Relaxed surfaces of PtTe2 (P-3m1)

Miller indices refer to the conventional cell with roughly a = 4.0 Å, c = 5.3 Å. A slab's termination, or an adsorbate's site, needn't be the most stable one. Unless it was free, the lattice is the bulk crystal's, which may come from another functional.

A (0001) slab (3 Pt and 6 Te atoms), relaxed in r2SCAN+rVV10:
9
Lattice="4.0412 0 0 -2.0206 3.4998 0 0 0 27.5867" pbc="T T F"
Te 2.021 1.167 7.162
Pt 0 0 8.548
Te 0 2.333 9.887
Te 2.021 1.167 12.431
Pt 0 0 13.793
Te 0 2.333 15.156
Te 2.021 1.167 17.699
Pt 0 0 19.039
Te 0 2.333 20.425

A (0001) slab with O added as an adsorbate (1 O, 6 Pt and 12 Te atoms), relaxed in r2SCAN with the first 9 atoms held:
19
Lattice="0 6.9995 0 -6.0618 3.4998 0 0 0 22.2823" pbc="T T F"
Te -2.021 1.167 5.752
Te -4.041 4.666 5.752
Te 0 4.666 5.752
Pt 0 0 7.141
Pt -2.021 3.5 7.141
Pt -4.041 7 7.141
Te -4.041 2.333 8.49
Te 0 2.333 8.49
Te -2.021 5.833 8.49
Te -1.923 1.11 11.045
Te -3.954 4.712 11.323
Te -6.058 8.067 11.323
Pt -6.048 3.492 12.514
Pt -2.03 3.389 12.582
Pt -3.95 7.063 12.582
Te -4.068 2.348 13.937
Te -0.288 2.122 14.099
Te -1.982 6.188 14.099
O -1.614 0.932 15.1

A (0001) slab with O added as an adsorbate (1 O, 6 Pt and 12 Te atoms), relaxed in r2SCAN with the first 9 atoms held:
19
Lattice="0 6.9995 0 -6.0618 3.4998 0 0 0 22.2823" pbc="T T F"
Te -2.021 1.167 5.752
Te -4.041 4.666 5.752
Te 0 4.666 5.752
Pt 0 0 7.141
Pt -2.021 3.5 7.141
Pt -4.041 7 7.141
Te -4.041 2.333 8.49
Te 0 2.333 8.49
Te -2.021 5.833 8.49
Te -2.195 1.267 11.094
Te -4.158 4.672 11.253
Te -0.063 4.765 11.253
Pt -0.182 0.105 12.491
Pt -2.096 3.532 12.532
Pt -4.107 7.049 12.532
Te -0.099 2.354 13.912
Te -2.088 5.909 13.912
Te -3.717 2.146 14.16
O -2.321 1.34 15.131

A (0001) slab with O added as an adsorbate (1 O, 6 Pt and 12 Te atoms), relaxed in r2SCAN with the first 9 atoms held:
19
Lattice="0 6.9995 0 -6.0618 3.4998 0 0 0 22.2823" pbc="T T F"
Te -2.021 1.167 5.752
Te -4.041 4.666 5.752
Te 0 4.666 5.752
Pt 0 0 7.141
Pt -2.021 3.5 7.141
Pt -4.041 7 7.141
Te -4.041 2.333 8.49
Te 0 2.333 8.49
Te -2.021 5.833 8.49
Te -2 1.178 11.309
Te 0 4.643 11.309
Te -4.062 4.678 11.309
Pt -2.048 3.515 12.684
Pt -4.014 7.015 12.684
Pt 0 6.968 12.684
Te 0 2.333 13.967
Te -4.041 2.333 14.073
Te -2.021 5.833 14.073
O 0 2.333 15.782

A (0001) slab (6 Pt and 12 Te atoms), relaxed in r2SCAN with the first 9 atoms held:
18
Lattice="0 6.9995 0 -6.0618 3.4998 0 0 0 22.2823" pbc="T T F"
Te -2.021 1.167 5.752
Te -4.041 4.666 5.752
Te 0 4.666 5.752
Pt 0 0 7.141
Pt -2.021 3.5 7.141
Pt -4.041 7 7.141
Te -4.041 2.333 8.49
Te 0 2.333 8.49
Te -2.021 5.833 8.49
Te -2.017 1.165 11.3
Te -4.039 4.664 11.296
Te -6.059 8.165 11.296
Pt -6.059 3.498 12.646
Pt -2.018 3.499 12.642
Pt -4.039 6.998 12.642
Te -4.04 2.332 14.034
Te -6.06 5.833 14.034
Te -2.02 5.831 14.034

A (0001) slab with O2H added as an adsorbate (1 H, 2 O, 6 Pt and 12 Te atoms), relaxed in r2SCAN with the first 9 atoms held:
21
Lattice="0 6.9995 0 -6.0618 3.4998 0 0 0 22.2823" pbc="T T F"
Te -2.021 1.167 5.752
Te -4.041 4.666 5.752
Te 0 4.666 5.752
Pt 0 0 7.141
Pt -2.021 3.5 7.141
Pt -4.041 7 7.141
Te -4.041 2.333 8.49
Te 0 2.333 8.49
Te -2.021 5.833 8.49
Te -6.047 8.064 11.129
Te -4.052 4.659 11.267
Te -2.004 8.15 11.276
Pt -6.055 10.463 12.524
Pt -2.013 3.499 12.567
Pt -4.041 7.001 12.589
Te -4.049 2.365 13.946
Te -1.991 5.843 13.935
Te -0.008 2.433 14.038
O -5.862 7.682 15.346
O -0.714 4.077 16.458
H -0.136 3.703 17.137
